Computed properties of LaZn2In (Cmcm)

The starting structure is a guess, made by putting other elements into another crystal's structure, and relaxing or resizing it with learned potentials.

Method
VASP relaxed the cell in r2SCAN, with PBE PAW potentials (Zn, In_d, La), a 450 eV cutoff, Gaussian smearing of 0.1 eV. A copy was also relaxed with PBEsol (VASP) and the machine-learned potential PET-OMat-S.

Computing times, on virtual CPUs of a shared Intel Xeon server
Method | k-points | One run
r2SCAN (VASP) | 8×8×5 | 3.1 min on 16 CPUs
PBEsol (VASP) | 8×8×5 | 4.6 min on 2 CPUs
OFR2 (VASP) | 8×8×5 | 17 min on 6 CPUs
PET-OMat-S | n/a | under 1 s on 1 CPU
One run is the wall time to compute the 8-atom cell from scratch, at fixed geometry with those k-points, plus any analysis of its bands, orbitals and charges, which differs between methods.

The density of states is a broadened average over interpolated bands, and can be 20% or more from the value at the Fermi level itself.

Structure
data_LaZn2In
_symmetry_space_group_name_H-M 'Cmcm'
_symmetry_Int_Tables_number 63
_cell_length_a 4.772
_cell_length_b 10.997
_cell_length_c 6.779
_cell_angle_alpha 90
_cell_angle_beta 90
_cell_angle_gamma 90
loop_
_atom_site_label
_atom_site_fract_x
_atom_site_fract_y
_atom_site_fract_z
Zn1 0 0.6092 0.0604
In1 0 0.1984 0.25
La1 0 0.1021 0.75

Properties
Method | Formation energy (eV/atom) | Volume per atom (Å³) | Bulk modulus (GPa) | Density of states at E_F (states/eV per atom)
r2SCAN | −0.493 | 22.24 | n/a | 0.33
PBEsol | −0.426 | 21.45 | n/a | 0.35
PET-OMat-S | −0.438 | 22.71 | 59 | n/a

It has no band gap in r2SCAN, and the states at the Fermi level are mainly La d and Zn p. r2SCAN in the program GPAW has no result, as it didn't converge within the allowed steps.

Stability
At 0 K, PET-OMat-S finds no imaginary vibration in a supercell of 64 atoms.